Relaxed structures: Ba3Cu2O5

The outermost plane of Ba on both faces of a (010) film of Ba3Cu2O5 was replaced by Ca, Sr or Pb. The film has 40 atoms in its cell. They relaxed, at the in-plane lattice that an earlier step gave it.

A (010) film of Ba3Cu2O5, about 8 Å thick (on the ordered crystal's own axes), relaxed in PBEsol:
40
Lattice="20.7574 0 0 0 3.7703 0 0 0 19.0705" pbc="T T F"
O 8.238 0 6.141
O 12.519 0 6.141
Ba 10.379 1.885 6.129
Ba 6.262 1.885 6.345
Ba 14.495 1.885 6.345
Cu 1.804 1.885 6.666
Cu 18.953 1.885 6.666
O 0 1.885 6.784
O 3.608 1.885 6.763
O 17.149 1.885 6.763
O 10.379 0 7.878
Cu 8.353 0 8.016
Cu 12.405 0 8.016
O 6.387 0 8.142
O 14.37 0 8.142
Ba 3.683 0 8.625
Ba 17.074 0 8.625
Ba 0 0 8.824
O 1.911 1.885 9.232
O 18.846 1.885 9.232
O 8.468 0 9.838
O 12.29 0 9.838
Ba 10.379 1.885 10.247
Ba 6.696 1.885 10.446
Ba 14.062 1.885 10.446
O 3.991 1.885 10.929
O 16.766 1.885 10.929
Cu 2.026 1.885 11.054
Cu 18.731 1.885 11.054
O 0 1.885 11.193
O 6.771 0 12.308
O 10.379 0 12.287
O 13.987 0 12.308
Cu 8.575 0 12.405
Cu 12.183 0 12.405
Ba 4.116 0 12.726
Ba 16.641 0 12.726
Ba 0 0 12.941
O 2.14 1.885 12.929
O 18.617 1.885 12.929

A (010) film of Ba3Cu2O5, about 8 Å thick (on the ordered crystal's own axes), with Ca for the outermost Ba, spin-polarized, relaxed in PBEsol:
40
Lattice="20.7574 0 0 0 3.7703 0 0 0 19.8153" pbc="T T F"
O 8.402 0 6.592
O 12.355 0 6.592
Ba 6.398 1.885 6.731
Ba 14.359 1.885 6.731
Cu 1.81 1.885 6.946
Ca 10.379 1.885 6.893
Cu 18.947 1.885 6.946
O 0 1.885 7.013
O 3.61 1.885 7.086
O 17.147 1.885 7.086
O 10.379 0 8.32
O 6.426 0 8.51
Cu 8.403 0 8.466
Cu 12.354 0 8.466
O 14.332 0 8.51
Ba 3.694 0 8.935
Ba 17.064 0 8.935
Ba 0 0 9.063
O 1.901 1.885 9.52
O 18.856 1.885 9.52
O 8.477 0 10.295
O 12.28 0 10.295
Ba 10.379 1.885 10.752
Ba 6.685 1.885 10.88
Ba 14.072 1.885 10.88
Cu 1.976 1.885 11.349
O 3.953 1.885 11.305
O 16.804 1.885 11.305
Cu 18.782 1.885 11.349
O 0 1.885 11.496
O 6.769 0 12.73
O 13.989 0 12.73
O 10.379 0 12.803
Ca 0 0 12.922
Cu 8.568 0 12.869
Cu 12.189 0 12.869
Ba 3.981 0 13.084
Ba 16.777 0 13.084
O 1.977 1.885 13.223
O 18.781 1.885 13.223

A (010) film of Ba3Cu2O5, about 8 Å thick (on the ordered crystal's own axes), with Sr for the outermost Ba, spin-polarized, relaxed in PBEsol:
40
Lattice="20.7574 0 0 0 3.7703 0 0 0 19.8153" pbc="T T F"
O 8.356 0 6.558
O 12.401 0 6.558
Ba 6.346 1.885 6.728
Sr 10.379 1.885 6.724
Ba 14.411 1.885 6.728
Cu 1.805 1.885 6.979
Cu 18.953 1.885 6.979
O 0 1.885 7.052
O 3.605 1.885 7.097
O 17.153 1.885 7.097
O 10.379 0 8.34
Cu 8.387 0 8.44
Cu 12.371 0 8.44
O 6.407 0 8.504
O 14.351 0 8.504
Ba 3.69 0 8.959
Ba 17.067 0 8.959
Ba 0 0 9.135
O 1.916 1.885 9.546
O 18.842 1.885 9.546
O 8.463 0 10.27
O 12.294 0 10.27
Ba 10.379 1.885 10.68
Ba 6.688 1.885 10.856
Ba 14.069 1.885 10.856
O 3.972 1.885 11.311
O 16.785 1.885 11.311
Cu 1.992 1.885 11.375
Cu 18.765 1.885 11.375
O 0 1.885 11.476
O 6.774 0 12.718
O 13.984 0 12.718
Cu 8.574 0 12.836
O 10.379 0 12.764
Cu 12.183 0 12.836
Sr 0 0 13.091
Ba 4.032 0 13.088
Ba 16.725 0 13.088
O 2.022 1.885 13.258
O 18.735 1.885 13.258

A (010) film of Ba3Cu2O5, about 8 Å thick (on the ordered crystal's own axes), with Pb for the outermost Ba, spin-polarized, relaxed in PBEsol:
40
Lattice="20.7574 0 0 0 3.7703 0 0 0 19.8153" pbc="T T F"
O 8.217 0 6.562
O 12.54 0 6.562
Pb 10.379 1.885 6.612
Ba 6.309 1.885 6.711
Ba 14.449 1.885 6.711
Cu 1.799 1.885 6.986
Cu 18.958 1.885 6.986
O 0 1.885 7.066
O 3.591 1.885 7.115
O 17.166 1.885 7.115
O 10.379 0 8.192
Cu 8.343 0 8.409
Cu 12.414 0 8.409
O 6.376 0 8.544
O 14.381 0 8.544
Ba 3.679 0 8.984
Ba 17.079 0 8.984
Ba 0 0 9.147
O 1.875 1.885 9.59
O 18.882 1.885 9.59
O 8.503 0 10.225
O 12.254 0 10.225
Ba 10.379 1.885 10.668
Ba 6.7 1.885 10.832
Ba 14.057 1.885 10.832
O 4.002 1.885 11.272
O 16.755 1.885 11.272
Cu 2.035 1.885 11.407
Cu 18.722 1.885 11.407
O 0 1.885 11.624
O 6.788 0 12.7
O 10.379 0 12.749
O 13.97 0 12.7
Cu 8.58 0 12.829
Cu 12.178 0 12.829
Ba 4.07 0 13.104
Ba 16.687 0 13.104
Pb 0 0 13.203
O 2.162 1.885 13.253
O 18.596 1.885 13.253
